Relaxed structures: amorphous Hf78Zr12Si10 oxide

A learned potential made each cell by melting and quenching, and DFT then relaxed it at 0 K.

A cell of the glass, with its volume free (Hf26O66Si3Zr4), relaxed in r2SCAN+rVV10:
99
Lattice="10.7294 0 0 0 10.7294 0 0 0 10.7294" pbc="T T T"
Hf 8.973 4.732 0.004
Si 10.623 9.638 0.013
O 7.716 7.017 0.081
O 4.541 3.044 0.191
Zr 2.866 4.216 0.213
Hf 4.21 9.397 0.195
O 10.661 3.678 0.489
O 7.025 4.341 0.478
Hf 5.905 6.083 0.515
O 10.281 8.126 0.521
O 0.574 0.039 1.015
O 1.803 5.728 1.009
O 8.475 1.532 1.071
O 4.886 7.757 1.139
Hf 6.255 2.487 1.152
O 2.459 8.556 1.164
O 9.615 5.741 1.683
O 2.058 3.204 1.764
O 3.836 10.595 1.78
O 6.425 0.428 1.901
O 4.513 5.184 1.949
O 8.484 9.514 1.875
Hf 8.663 7.502 2.019
Si 8.067 0.305 2.068
Hf 3.041 6.832 2.086
Zr 0.485 4.611 2.435
O 6.909 6.389 2.45
Hf 1.87 10.066 2.506
O 4.72 2.177 2.557
O 7.063 3.3 3.003
O 10 3.224 3.157
Hf 2.959 2.638 3.412
O 1.553 6.227 3.409
Hf 5.035 0.191 3.464
O 8.392 0.878 3.554
O 0.68 9.052 3.646
O 1.776 0.984 3.661
Hf 5.742 5.293 3.702
O 4.052 6.65 3.921
Si 7.618 2.219 4.14
O 8.955 7.683 4.058
O 3.365 9.592 4.07
O 1.506 3.879 4.249
O 5.978 9.328 4.457
O 3.981 4.044 4.612
O 6.256 1.52 4.748
O 3.895 1.317 4.809
Hf 10.38 3.202 5.1
O 6.208 6.776 5.14
O 10.12 5.233 5.212
Hf 2.503 5.534 5.186
Hf 4.305 8.173 5.307
O 8.456 2.704 5.424
O 6.26 4.214 5.397
Hf 0.193 8.237 5.372
Hf 7.602 8.359 5.426
O 2.218 7.545 5.614
Hf 2.322 0.3 5.707
O 0.893 1.749 5.979
Hf 4.984 2.644 5.953
O 9.249 9.28 6.134
O 0.914 9.815 6.522
O 3.794 9.745 6.584
O 4.263 6.403 6.656
O 2.122 4.56 6.85
Hf 6.261 5.542 6.943
O 7.935 6.83 6.95
Hf 9.523 5.439 7.093
O 3.224 1.762 7.151
O 0.055 7.061 7.17
O 6.39 8.847 7.16
O 10.31 3.597 7.263
O 5.765 1.262 7.462
O 8.617 0.846 7.642
Zr 1.418 2.832 7.676
O 5.16 3.765 7.726
O 7.78 4.383 7.667
Hf 10.076 10.323 7.907
Hf 5.088 10.11 8.049
Hf 7.603 2.397 8.174
Hf 3.674 6.638 8.583
O 9.229 8.57 8.645
O 0.408 1.36 8.844
O 5.957 6.46 8.855
Zr 7.369 8.008 8.941
Hf 4.478 2.254 9.048
O 1.853 6.244 9.127
O 3.784 8.516 9.058
O 9.655 5.807 9.228
Hf 0.248 7.35 9.171
O 2.573 3.12 9.337
O 0.834 9.315 9.409
O 4.101 0.342 9.595
O 8.889 2.954 9.631
O 6.441 2.007 9.8
O 6.111 9.36 9.771
O 9.472 10.575 10.066
O 4.159 5.629 10.233
Hf 10.177 1.762 10.591

A cell of the glass, with its volume free (Hf26O68Si4Zr4), relaxed in r2SCAN+rVV10:
102
Lattice="10.9109 0 0 0 10.9109 0 0 0 10.9109" pbc="T T T"
O 8.755 0.059 0.031
O 5.967 4.885 0.056
O 10.244 3.319 0.327
O 3.694 9.173 0.293
O 2.9 0.696 0.417
Hf 3.971 7.245 0.45
O 5.326 1.317 0.702
O 0.911 8.277 0.811
Hf 9.807 9.104 0.943
Hf 1.037 4.366 1.026
O 8.622 7.449 0.951
Hf 9.707 1.589 1.079
O 0.172 -0.001 1.321
Hf 2.043 10.002 1.291
Hf 6.877 10.849 1.419
O 2.449 5.966 1.488
O 4.39 3.686 1.556
O 7.658 5.289 1.722
O 5.28 6.984 1.921
O 7.856 1.752 1.996
Zr 3.539 1.933 1.977
O 1.6 2.679 1.987
Hf 5.743 5.02 2.274
O 5.718 9.639 2.329
O 8.546 10.047 2.333
O 10.902 5.481 2.411
Hf 1.206 7.114 2.671
O 2.602 8.57 2.667
Hf 9.001 6.286 2.85
O 10.284 8.102 2.87
O 2.496 0.163 3.009
O 10.133 2.033 3.052
O 4.709 1.49 3.511
O 6.344 3.551 3.55
O 7.799 7.57 3.73
Hf 5.811 8.199 3.715
Hf 0.928 1.251 3.769
Hf 8.317 2.502 3.881
O 8.678 4.485 3.968
O 5.349 6 4.174
Zr 9.132 9.391 4.279
O 0.407 10.293 4.334
O 2.451 2.499 4.451
Si 5.463 2.505 4.461
Hf 2.409 9.304 4.652
O 6.984 9.644 4.703
O 1.455 7.444 4.76
O 4.274 8.8 4.808
O 6.794 1.699 4.921
O 9.78 6.194 5.026
O 8.916 0.506 5.168
O 1.196 4.595 5.537
Si 8.987 4.827 5.63
O 4.855 3.32 5.721
O 0.598 1.902 5.831
Si 1.772 3.123 5.783
O 9.052 3.101 5.86
Hf 6.783 0.057 6.096
Hf 5.461 5.429 6.064
O 9.271 8.696 6.076
O 7.441 4.909 6.308
Hf 0.456 6.321 6.257
O 4.951 0.654 6.396
O 2.264 9.831 6.575
O 5.964 7.257 6.696
Hf 9.819 1.342 6.837
O 2.568 3.094 7.207
O 9.772 5.064 7.155
O 3.881 5.551 7.221
O 7.734 1.521 7.4
Hf 4.407 2.152 7.574
O 0.082 7.734 7.728
O 7.178 9.828 7.808
Hf 7.938 3.575 7.932
Hf 9.254 8.772 8.041
O 1.101 5.561 8.136
Si 2.773 9.988 8.074
O 5.965 3.605 8.16
O 9.536 10.789 8.212
O 9.897 2.69 8.361
Zr 5.975 8.205 8.356
O 3.123 0.626 8.527
O 4.291 9.382 8.478
Hf 2.887 4.788 8.736
O 7.877 7.543 8.93
O 5.604 1.176 9.011
Hf 7.65 0.489 9.24
Hf 10.56 4.45 9.202
O 1.83 9.317 9.2
O 3.927 3.183 9.48
O 8.468 4.876 9.452
Hf 0.903 7.505 9.594
O 2.846 6.557 9.81
O 10.119 8.704 9.913
O 7.631 2.39 9.952
O 1.488 3.898 10.027
O 5.603 7.209 10.108
Hf 4.399 10.868 10.147
Hf 5.698 3.014 10.369
O 6.389 10.138 10.436
O 10.88 5.943 10.558
Zr 7.511 6.262 10.611

A cell of the glass, with its volume free (Hf26O66Si3Zr4), relaxed in r2SCAN+rVV10:
99
Lattice="10.7563 0 0 0 10.7563 0 0 0 10.7563" pbc="T T T"
O 1.939 3.718 0.204
O 8.105 10.305 0.287
O 1.437 6.409 0.395
Hf 0.035 3.155 0.546
O 3.416 1.52 1.017
Hf 2.975 5.289 0.952
Hf 0.988 8.159 0.975
O 4.668 4.056 1.131
O 4.577 6.674 1.122
O 4.919 10.103 1.054
O 9.656 1.617 1.179
O 6.861 8.273 1.151
O 9.631 7.816 1.257
O 6.737 1.414 1.471
O 10.184 4.836 1.47
O 2.898 8.563 1.71
O 1.175 10.566 1.83
O 6.777 5.516 1.899
Hf 8.722 6.143 1.974
Hf 6.898 10.169 1.978
Zr 5.045 2.383 2.065
Hf 3.18 10.503 2.165
O 0.657 2.784 2.535
Hf 5.854 7.251 2.683
O 2.446 5.02 2.804
Zr 10.685 0.883 2.94
O 0.535 7.029 2.985
O 8.794 10.524 3.082
Hf 0.562 4.687 3.284
O 4.172 0.98 3.384
O 5.664 9.169 3.443
O 7.733 7.247 3.506
O 5.252 3.293 3.811
O 9.299 5.099 3.852
O 6.692 0.7 4.036
O 0.397 9.485 4.237
O 4.787 6.549 4.339
Si 0.457 7.875 4.344
Si 8.245 0.547 4.429
O 9.104 1.942 4.391
O 3.183 9.604 4.46
O 1.104 1.198 4.728
Hf 5.02 10.734 4.932
O 0.419 3.883 5.11
Zr 5.099 4.585 5.168
Hf 8.201 6.356 5.218
O 10.002 7.336 5.297
O 7.228 4.586 5.358
O 1.709 7.493 5.357
Hf 3.71 7.837 5.532
O 3.038 4.252 5.693
Hf 9.109 3.504 5.752
Hf 1.591 10.246 5.755
O 8.523 10.547 5.808
O 3.329 0.943 6.119
Hf 1.798 2.704 6.09
O 5.155 9.084 6.235
O 7.246 7.255 6.603
O 5.927 0.672 6.756
O 9.384 5.314 6.9
O 7.907 2.55 7.09
O 5.06 3.936 7.077
O 4.336 6.68 7.074
O 10.562 2.774 7.175
Hf 0.058 6.946 7.199
O 0.344 8.927 7.215
O 2.822 9.383 7.228
O 0.954 0.619 7.454
Hf 7.793 0.129 7.635
Hf 3.308 4.966 7.823
O 1.605 5.992 7.823
Hf 4.23 0.179 7.893
Hf 5.935 7.905 7.871
O 2.357 3.16 8.012
Si 10.711 1.616 8.299
Hf 6.302 2.968 8.301
O 7.659 9.077 8.523
O 6.895 4.993 8.606
O 9.382 0.816 8.752
Hf 1.385 9.621 8.818
O 4.555 1.983 8.859
O 9.686 7.043 8.867
Hf 8.784 5.195 8.976
O 5.003 9.431 8.956
O 6.873 1.101 9.124
O 2.738 0.299 9.341
O 0.733 1.907 9.704
O 4.06 4.953 9.666
O 5.677 7.108 9.677
Hf 2.86 2.232 9.899
O 9.317 3.474 9.894
O 2.49 8.454 9.975
O 10.678 9.171 10.173
Hf 8.683 8.454 10.321
O 6.72 3.311 10.371
O 8.097 6.165 10.641
Hf 8.027 1.647 10.654
Hf 5.998 5.269 10.681
Zr 4.394 8.476 10.709

A cell of the glass, with its volume free (Hf26O66Si3Zr4), relaxed in r2SCAN+rVV10:
99
Lattice="10.6858 0 0 0 10.6858 0 0 0 10.6858" pbc="T T T"
Hf 7.444 9.109 0.312
Hf 5.981 4.881 0.461
O 2.996 6.374 0.611
O 9.181 10.309 0.6
O 1.941 3.728 0.827
O 5.476 6.769 1.045
O 0.149 1.64 1.155
O 6.078 10.362 1.161
O -0.001 5.157 1.25
O 7.875 5.171 1.37
Hf 4.035 10.38 1.483
O 6.744 2.182 1.604
O 3.416 1.713 1.759
O 4.61 4.371 1.831
O 7.988 7.997 1.884
Zr 0.471 3.374 2.187
O 3.331 8.626 2.341
Hf 10.194 0.096 2.376
Zr 4.088 6.376 2.587
O 10.449 8.605 2.715
Si 8.254 5.06 2.961
O 9.275 3.811 3.138
Si 9.01 7.93 3.1
O 1.414 10.481 3.06
Hf 6.601 0.988 3.199
O 8.374 10.521 3.228
O 4.749 0.115 3.301
O 2.146 6.5 3.274
Hf 3.89 2.97 3.428
O 9.237 6.325 3.391
O 1.84 3.706 3.613
Hf 1.743 8.503 3.552
O 10.578 1.737 3.67
O 7.032 4.948 3.964
O 5.245 7.221 3.982
O 4.039 4.857 4.205
O 5.588 2.398 4.35
O 3.106 1.566 4.709
O 8.695 8.303 4.659
O 7.978 1.78 4.77
Hf 1.264 0.721 5.047
Hf 1.992 5.3 4.962
Hf 9.57 3.066 5.065
O 2.662 9.503 5.12
O 6.331 10.396 5.091
Hf 5.826 5.933 5.347
Hf 8.336 10.28 5.329
O 10.575 4.96 5.374
O 1.085 7.35 5.402
O 10.351 10.272 5.411
Hf 4.405 0.132 5.536
Hf 9.715 6.755 5.767
O 0.475 2.367 5.999
O 3.497 6.321 6.029
O 7.774 6.307 6.222
Hf 6.542 2.478 6.406
O 2.473 4.124 6.613
O 5.461 4.24 6.555
O 8.456 3.585 6.662
Zr 2.799 8.095 6.742
O 4.996 1.393 6.906
O 7.967 0.838 7.006
O 2.174 0.819 7.093
O 7.742 9.03 7.226
O 5.551 6.791 7.279
O 4.022 9.559 7.356
O 9.838 7.288 7.631
Hf 1.587 2.639 7.686
Hf 4.009 5.142 7.726
O 1.505 8.958 7.938
Hf 7.362 7.145 8.1
Si 8.011 10.371 8.105
O 10.413 2.383 8.459
O 6.866 2.647 8.495
O 2.955 6.783 8.559
O 9.552 10.305 8.622
Hf 8.7 3.53 8.662
Hf 2.778 10.444 8.922
O 2.713 4.048 9.093
Hf 10.623 8.575 9.107
O 10.318 4.794 9.398
O 7.771 5.356 9.359
O 7.094 10.542 9.404
O 1.918 1.612 9.52
O 5.051 5.491 9.475
O 6.227 8.084 9.626
O 8.697 7.879 9.831
Hf 10.379 1.02 9.986
O 4.301 0.813 10.133
Hf 4.323 7.366 10.057
O 0.987 10.083 10.083
O 8.584 2.167 10.221
Hf 6.54 1.618 10.348
O 5.259 3.168 10.321
Hf 1.568 5.38 10.388
O 0.431 7.116 10.352
O 3.533 9.175 10.381
Hf 3.375 2.611 10.613
Zr 9.33 6.023 10.65

A cell of the glass, with its volume free (Hf26O68Si4Zr4), relaxed in r2SCAN+rVV10:
102
Lattice="10.8606 0 0 0 10.8606 0 0 0 10.8606" pbc="T T T"
O 7.728 6.361 0.036
O 2.8 7.937 0.015
O 6.088 0.016 0.092
Hf 4.031 0.224 0.068
O 2.09 10.388 0.102
O 9.31 3.587 0.192
O 6.472 3.816 0.383
Zr 3.095 5.859 0.54
Si 1.596 8.873 0.549
Hf 4.717 3.097 0.59
O 2.586 2.006 0.665
O 0.14 1.207 0.948
Hf 6.112 7.563 1.152
Hf 7.966 4.83 1.297
Hf 9.036 1.755 1.364
O 1.265 5.835 1.391
O 7.955 8.496 1.435
O 4.829 9.291 1.615
O 4.813 1.387 1.693
Si 1.395 1.929 1.749
O 3.989 4.417 1.92
O 7.808 0.423 2.011
O 0.808 3.391 2.099
O 1.647 8.694 2.134
O 7.896 3.128 2.395
Si 0.455 4.927 2.433
O 6.665 5.974 2.393
O 4.181 6.959 2.361
Hf 6.001 10.826 2.536
O 9.735 5.299 2.587
Si 8.433 8.69 2.953
O 1.6 1.046 3.097
Hf 3.339 8.722 3.157
O 9.702 9.649 3.226
O 9.747 1.72 3.314
Hf 5.024 5.315 3.419
O 6.962 9.121 3.637
O 4.216 10.481 3.792
O 0.884 5.139 4.031
O 8.64 7.382 3.99
Zr 10.74 0.134 4.188
O 6.015 3.683 4.177
O 6.646 0.939 4.274
Hf 8.013 2.512 4.26
O 1.745 9.828 4.379
O 3.221 2.657 4.617
Hf 2.915 0.708 4.854
Hf 9.954 5.91 4.932
O 5.649 6.707 4.902
O 3.219 7.743 4.896
O 3.775 4.916 5.015
O 8.693 4.26 5.092
Hf 7.139 7.943 5.395
O 9.043 1.084 5.639
Hf 1.883 4.092 5.61
O 0.97 1.951 5.686
O 10.795 7.594 5.727
Hf 4.889 3.078 5.775
Hf 7.131 0.284 6.125
Hf 1.835 8.654 6.104
O 5.822 9.418 6.063
O 8.342 9.445 6.105
O 0.088 10.237 6.147
O 4.715 1.062 6.207
O 6.952 2.478 6.306
Hf 4.314 6.431 6.403
O 0.124 4.901 6.495
O 8.172 6.478 6.522
O 2.3 6.004 6.575
O 2.681 10.5 6.633
Hf 7.581 4.345 6.835
O 5.59 4.683 6.833
Hf 10.541 1.349 7.11
O 3.039 3.338 7.216
O 3.649 8.244 7.333
Hf 9.89 8.826 7.273
Hf 4.53 10.227 7.369
O 9.379 2.893 7.744
O 5.729 6.983 7.951
O 0.906 8.224 7.965
O 6.55 0.059 8.09
Hf 1.046 6.147 8.151
O 9.906 10.633 8.318
O 7.789 4.764 8.732
O 8.489 8.567 8.731
O 1 1.451 8.818
O 9.937 6.176 8.852
Hf 7.559 6.831 8.995
Hf 2.509 2.868 9.072
O 0.931 4.239 9.123
Hf 9.744 4.191 9.216
O 2.801 6.301 9.154
Hf 4.281 7.762 9.307
O 4.173 9.812 9.31
O 4.197 1.758 9.656
Zr 7.435 10.19 9.755
Zr 0.066 0.002 10.094
O 6.321 8.37 10.052
O 3.439 4.17 10.282
O 8.963 0.52 10.521
O 0.13 8.938 10.722
O 4.968 6.448 10.753

A cell of the glass, with its volume free (Hf26O66Si3Zr4), relaxed in r2SCAN+rVV10:
99
Lattice="10.7669 0 0 0 10.7669 0 0 0 10.7669" pbc="T T T"
O 5.377 8.846 0.041
Hf 9.289 3.255 0.127
Zr 5.96 1.582 0.306
O 5.04 3.566 0.253
Hf 9.287 6.848 0.299
O 1.819 4.078 0.646
O 7.92 8.244 0.75
O 1.94 9.539 0.788
O 8.418 5.095 0.927
O 7.432 0.076 1.014
Hf 6.457 4.714 1.171
Hf 0.114 10.415 1.157
Zr 2.439 5.927 1.274
O 0.236 6.648 1.323
O 1.39 1.171 1.541
Hf 3.275 0.257 1.76
Zr 6.202 9.408 1.765
O 10.065 2.918 1.87
O 4.473 5.621 1.852
O 5.281 0.591 1.977
O 6.749 2.775 2.082
Hf 1.207 3.048 2.332
O 4.178 9.245 2.379
O 9.827 9.655 2.611
O 2.442 7.258 2.674
O 3.298 2.497 2.755
O 1.498 4.951 3.046
O 6.586 5.495 3.125
Si 5 5.746 3.38
Hf 0.407 6.68 3.353
Si 6.881 2.243 3.612
O 7.122 8.914 3.57
O 9.207 6.416 3.696
O 2.427 10.722 3.668
O 7.914 1 3.928
Hf 3.05 8.724 3.938
O 4.615 7.127 4.149
Si 3.984 2.883 4.177
O 1.015 8.415 4.175
O 0.536 2.75 4.316
O 4.365 4.542 4.322
O 5.434 2.161 4.368
O 7.773 3.414 4.379
Hf 8.896 9.838 4.352
O 10.346 0.436 4.798
Hf 8.107 5.424 4.93
Hf 9.339 2.205 5.164
O 4.55 9.624 5.167
Hf 1.517 0.869 5.265
O 2.868 2.528 5.307
O 0.691 6.048 5.328
Hf 6.15 8.394 5.299
O 6.386 6.302 5.625
O 9.908 8.722 5.768
Hf 1.112 4.132 5.855
O 9.56 4.121 5.955
O 2.957 7.681 6.028
O 7.656 9.29 6.125
Hf 0.902 7.9 6.172
O 1.791 9.877 6.232
Zr 4.262 6.12 6.257
O 2.844 4.862 6.471
O 8.232 1.504 6.603
O 8.795 6.426 6.636
O 0.461 1.953 6.744
Hf 3.665 9.563 7.05
O 5.3 8.252 7.178
O 3.603 0.725 7.348
Hf 8.924 8.336 7.563
O 0.515 4.762 7.695
O 7.228 4.231 7.965
Hf 9.245 4.958 8.018
O 0.393 8.026 8.099
Hf 7.406 2.153 8.231
O 4.759 5.995 8.163
O 9.407 10.222 8.353
Hf 10.694 1.057 8.573
O 5.366 2.336 8.641
O 9.34 2.724 8.771
O 3.383 3.848 8.922
O 3.451 8.63 8.87
O 7.317 8.614 8.85
Hf 3.253 1.774 8.962
O 1.485 10.616 9.032
Hf 5.383 4.335 9.133
O 9.051 6.728 9.076
Hf 5.52 7.729 9.221
O 1.318 2.447 9.305
O 7.024 0.607 9.442
Hf 1.543 4.525 9.411
Hf 1.574 8.675 9.686
O 10.277 4.749 10.001
O 2.112 6.485 10.097
Hf 8.291 9.924 10.176
O 6.093 5.955 10.305
O 7.345 3.105 10.391
O 9.817 0.859 10.598
O 3.928 0.99 10.643
O 10.284 8.912 10.58
